Relaxed structures: Al0.5Ga0.5N/In0.25Al0.625Ga0.125N on GaN(0001)

Each layer is strained to the substrate's lattice, and an alloy is one quasirandom cell.

A superlattice of the two layers (Al28Ga13In7N48), relaxed in r2SCAN:
96
Lattice="6.364 0 0 -3.182 5.5114 0 0 0 30.8755" pbc="T T T"
N 1.588 0.892 0.649
N 4.776 0.936 0.632
N 3.223 3.673 0.637
N -0.041 3.659 0.809
Al 3.179 1.832 1.203
Al 0.002 1.811 1.256
Al -1.604 4.6 1.299
Ga 1.607 4.595 1.29
N 0.032 1.838 3.149
N 3.143 1.858 3.108
N -1.607 4.595 3.186
N 1.599 4.555 3.222
Al 1.595 0.92 3.744
Al -0.009 3.664 3.73
Ga 4.761 0.928 3.761
Al 3.185 3.66 3.76
N 1.633 0.938 5.638
N 3.184 3.622 5.646
N -0.003 3.67 5.62
N 4.733 0.938 5.706
Ga 0.009 1.835 6.267
Al 3.174 1.839 6.285
Ga -1.593 4.591 6.264
Ga 1.593 4.58 6.274
N 0.005 1.834 8.211
N 3.176 1.876 8.182
N -1.627 4.576 8.219
N 1.625 4.571 8.235
Ga 1.597 0.919 8.84
Ga 4.766 0.924 8.828
Ga -0.005 3.674 8.828
Al 3.186 3.666 8.819
N 3.223 3.651 10.712
N 1.593 0.919 10.808
N 4.773 0.961 10.79
N -0.037 3.654 10.773
Al -1.595 4.583 11.345
Ga 1.598 4.579 11.34
Al 0.003 1.847 11.364
Al 3.181 1.853 11.353
N 3.148 1.88 13.245
N -1.592 4.579 13.237
N 0.035 1.878 13.259
N 1.594 4.542 13.278
Al 1.595 0.905 13.796
Ga 4.77 0.913 13.819
Al -0.005 3.698 13.868
Al 3.189 3.693 13.862
N 1.602 0.772 15.64
N 4.766 0.78 15.723
N 0.002 3.817 15.795
N 3.185 3.805 15.765
Al -1.604 4.617 16.396
Al 1.609 4.606 16.419
In 0.018 1.817 16.471
In 3.167 1.83 16.5
N -1.682 4.72 18.32
N 1.687 4.705 18.355
N 0.012 1.693 18.595
N 3.174 1.787 18.64
In -0.014 3.712 19.104
Ga 3.202 3.704 19.072
Al 1.581 0.9 19.178
Al 4.787 0.919 19.15
N 4.78 1.042 21.049
N 3.288 3.588 21.022
N 1.59 0.94 21.114
N -0.094 3.579 21.209
Al 3.199 1.837 21.695
Al -0.012 1.818 21.752
Ga -1.605 4.582 21.777
In 1.621 4.59 21.78
N 3.184 1.848 23.642
N -0.009 1.832 23.684
N -1.605 4.577 23.729
N 1.59 4.575 23.881
Al 1.593 0.91 24.238
Al 4.763 0.919 24.288
Al -0.018 3.674 24.335
Al 3.189 3.67 24.339
N 1.603 0.785 26.093
N 4.758 0.804 26.134
N 3.189 3.796 26.23
N -0.011 3.807 26.253
Al -1.607 4.621 26.848
Al 1.603 4.619 26.832
In 0.009 1.815 26.935
In 3.17 1.831 26.974
N -1.684 4.724 28.767
N 1.684 4.717 28.77
N 0.004 1.708 29.062
N 3.178 1.803 29.117
Ga 3.186 3.733 29.535
Al 1.578 0.901 29.616
Al 4.785 0.905 29.603
In -0.003 3.735 29.56

A superlattice of the two layers (Al26Ga16In6N48), relaxed in r2SCAN:
96
Lattice="6.364 0 0 -3.182 5.5114 0 0 0 30.8755" pbc="T T T"
N 0.028 1.838 0.6
N 3.145 1.861 0.557
N -1.607 4.591 0.694
N 1.594 4.55 0.838
Al 1.595 0.925 1.221
Ga 4.759 0.942 1.272
Al 3.19 3.648 1.28
Al -0.018 3.651 1.253
N 1.632 0.937 3.13
N -0.014 3.656 3.141
N 4.731 0.942 3.22
N 3.191 3.61 3.165
Ga 0.009 1.828 3.789
Al 3.172 1.833 3.804
Ga -1.595 4.589 3.779
Ga 1.59 4.573 3.773
N 0.006 1.829 5.73
N 3.173 1.87 5.7
N -1.628 4.572 5.735
N 1.623 4.564 5.743
Ga 4.766 0.915 6.339
Ga -0.005 3.671 6.349
Al 3.184 3.664 6.334
Ga 1.595 0.911 6.359
N 3.222 3.649 8.233
N 1.592 0.911 8.32
N 4.773 0.954 8.298
N -0.037 3.651 8.301
Al 0.003 1.834 8.873
Al 3.181 1.842 8.857
Al -1.597 4.584 8.875
Ga 1.6 4.581 8.87
N 3.148 1.863 10.739
N 0.035 1.856 10.762
N 1.596 4.549 10.818
N -1.594 4.587 10.778
Al 1.599 0.922 11.337
Ga 4.766 0.928 11.359
Al -0.004 3.669 11.368
Al 3.188 3.662 11.369
N 1.639 0.945 13.225
N 4.735 0.945 13.301
N 3.187 3.621 13.262
N 0.003 3.671 13.268
Ga 0.016 1.812 13.883
Al 3.175 1.831 13.903
Ga -1.603 4.615 13.866
Ga 1.611 4.601 13.892
N 0.013 1.686 15.823
N 3.174 1.787 15.82
N -1.683 4.706 15.8
N 1.688 4.692 15.84
Ga 3.202 3.663 16.442
Al 1.588 0.925 16.485
Al 4.781 0.944 16.454
In -0.015 3.664 16.477
N 1.591 0.965 18.437
N 4.78 1.075 18.365
N 3.286 3.576 18.385
N -0.088 3.584 18.578
Al -0.011 1.827 19.106
Al 3.198 1.841 19.058
Ga -1.605 4.594 19.107
In 1.626 4.617 19.102
N -0.01 1.829 21.035
N 3.185 1.844 20.999
N -1.606 4.582 21.066
N 1.591 4.579 21.213
Al 1.592 0.908 21.589
Al 4.765 0.916 21.641
Al -0.016 3.679 21.673
Al 3.188 3.675 21.682
N 1.601 0.784 23.441
N 4.761 0.801 23.487
N -0.009 3.812 23.6
N 3.188 3.8 23.581
Al -1.605 4.624 24.201
Al 1.604 4.621 24.195
In 0.011 1.819 24.283
In 3.169 1.831 24.316
N -1.682 4.732 26.125
N 1.684 4.721 26.147
N 0.009 1.708 26.406
N 3.174 1.801 26.454
In -0.012 3.729 26.916
Ga 3.197 3.723 26.878
Al 1.579 0.91 26.981
Al 4.785 0.929 26.958
N 3.287 3.603 28.835
N 1.589 0.946 28.912
N 4.779 1.05 28.858
N -0.093 3.594 29.029
Al 3.193 1.844 29.494
Al -0.007 1.822 29.552
Ga -1.606 4.6 29.598
In 1.624 4.606 29.607
